Relaxed structures: P4/mmm MnIr(112) on Pa-3 MgSe2(110)

3 cells of MnIr(112) on 1 of MgSe2(110), with [20-1] along [001]; the film is strained by −0.3% and −3.6% in the plane and +2.2% along its normal. The learned potential PET-MAD placed the film on the substrate, for up to three pairs of terminations. DFT then relaxed up to 6 Å on each side of the interface, with the rest of the substrate held and the rest of the film rigid, and the same atoms of each slab alone.

The interface (27 Ir, 16 Mg, 27 Mn and 32 Se atoms), relaxed in r2SCAN+rVV10:
102
Lattice="6.4411 0 0 0 9.1091 0 0 0 43.2" pbc="T T F"
Se 5.458 2.262 6.8
Se 5.722 5.902 7.738
Se 0.795 7.771 7.803
Mg 3.246 2.304 8.144
Mg 3.304 6.923 8.221
Se 0.571 2.331 8.624
Se 3.967 0.098 9.211
Mg 6.397 4.597 10.008
Mg 0.112 9.101 10.054
Se 2.466 5.49 10.177
Se 3.917 3.616 10.251
Se 2.553 9.108 11.15
Se 5.768 6.844 11.415
Se 5.755 1.307 12.408
Mg 3.22 2.277 12.408
Se 0.686 3.248 12.408
Mg 3.22 6.832 12.408
Se 0.686 6.832 13.378
Se 3.907 4.554 13.715
Mg 0 0 14.685
Se 2.534 0.97 14.685
Mg 0 4.554 14.685
Se 3.907 8.139 14.685
Se 2.534 4.554 15.656
Se 5.755 2.277 15.992
Mg 3.22 2.277 16.963
Se 5.755 5.862 16.963
Mg 3.22 6.832 16.963
Se 0.686 7.802 16.963
Se 0.686 2.277 17.933
Se 3.907 0 18.27
Se 3.95 3.582 19.219
Mg 6.42 4.611 19.159
Se 2.527 5.486 19.288
Mg 0.05 9.049 19.255
Se 2.651 9.093 20.318
Se 5.848 6.835 20.53
Se 0.892 3.232 21.291
Se 5.879 1.361 21.511
Mg 3.455 6.685 21.455
Mg 3.434 2.42 21.573
Mg 6.384 5.434 22.511
Se 3.997 4.548 23.119
Se 1.697 7.333 23.425
Mg 0.281 0.295 23.701
Se 2.914 1.439 24.433
Se 4.962 7.498 24.541
Se 0.71 4.196 24.662
Mn 4.872 5.034 25.646
Mn 2.768 8.097 25.672
Ir 4.939 0.553 25.796
Ir 2.801 3.55 25.815
Ir 0.636 6.574 25.76
Mn 0.63 2.044 25.862
Ir 2.85 5.886 27.12
Mn 5.045 7.413 27.141
Ir 0.714 8.918 27.078
Mn 2.881 1.366 27.163
Ir 4.998 2.841 27.153
Mn 0.738 4.392 27.192
Mn 2.943 3.679 28.446
Ir 5.079 5.184 28.439
Mn 0.792 6.704 28.424
Ir 2.945 8.227 28.416
Mn 5.109 0.632 28.467
Ir 0.794 2.145 28.48
Ir 3.009 1.433 29.796
Mn 5.15 2.961 29.787
Ir 0.857 4.476 29.798
Mn 3.005 6 29.773
Ir 5.15 7.509 29.787
Mn 0.867 9.018 29.774
Ir 5.217 0.722 31.115
Mn 0.923 2.24 31.115
Ir 3.07 3.759 31.115
Mn 5.217 5.277 31.115
Ir 0.923 6.795 31.115
Mn 3.07 8.313 31.115
Ir 0.998 0.016 32.459
Mn 3.145 1.534 32.459
Ir 5.292 3.052 32.459
Mn 0.998 4.571 32.459
Ir 3.145 6.089 32.459
Mn 5.292 7.607 32.459
Mn 5.367 0.828 33.803
Ir 1.072 2.346 33.803
Mn 3.22 3.864 33.803
Ir 5.367 5.383 33.803
Mn 1.072 6.901 33.803
Ir 3.22 8.419 33.803
Mn 1.147 0.122 35.148
Ir 3.294 1.64 35.148
Mn 5.441 3.158 35.148
Ir 1.147 4.676 35.148
Mn 3.294 6.194 35.148
Ir 5.441 7.713 35.148
Ir 5.516 0.934 36.492
Mn 1.222 2.452 36.492
Ir 3.369 3.97 36.492
Mn 5.516 5.488 36.492
Ir 1.222 7.006 36.492
Mn 3.369 8.525 36.492

The strained slab of P4/mmm MnIr(112) alone (27 Ir and 27 Mn atoms), relaxed in r2SCAN+rVV10:
54
Lattice="6.4411 0 0 0 9.1091 0 0 0 24" pbc="T T F"
Mn 0.793 2.037 6.603
Mn 5.087 5.073 6.603
Mn 2.94 8.109 6.603
Ir 5.07 0.504 6.783
Ir 2.923 3.54 6.783
Ir 0.776 6.577 6.783
Mn 2.989 1.309 7.997
Ir 5.137 2.83 7.966
Mn 0.842 4.345 7.997
Ir 2.99 5.867 7.966
Mn 5.136 7.382 7.997
Ir 0.843 8.903 7.966
Ir 0.917 2.124 9.34
Ir 5.211 5.16 9.34
Ir 3.064 8.197 9.34
Mn 5.218 0.612 9.354
Mn 3.071 3.648 9.354
Mn 0.924 6.684 9.354
Ir 3.133 1.413 10.685
Mn 5.29 2.938 10.671
Ir 0.986 4.449 10.685
Mn 3.143 5.974 10.671
Ir 5.28 7.486 10.685
Mn 0.996 9.011 10.671
Ir 5.346 0.701 12
Mn 1.052 2.219 12
Ir 3.199 3.737 12
Mn 5.346 5.255 12
Ir 1.052 6.773 12
Mn 3.199 8.291 12
Mn 3.274 1.512 13.344
Ir 5.421 3.031 13.344
Mn 1.127 4.549 13.344
Ir 3.274 6.067 13.344
Mn 5.421 7.585 13.344
Ir 1.127 9.103 13.344
Mn 5.496 0.806 14.688
Ir 1.202 2.324 14.688
Mn 3.349 3.843 14.688
Ir 5.496 5.361 14.688
Mn 1.202 6.879 14.688
Ir 3.349 8.397 14.688
Mn 1.277 0.1 16.033
Ir 3.424 1.618 16.033
Mn 5.571 3.137 16.033
Ir 1.277 4.655 16.033
Mn 3.424 6.173 16.033
Ir 5.571 7.691 16.033
Ir 5.646 0.912 17.377
Mn 1.351 2.43 17.377
Ir 3.498 3.949 17.377
Mn 5.646 5.467 17.377
Ir 1.351 6.985 17.377
Mn 3.498 8.503 17.377
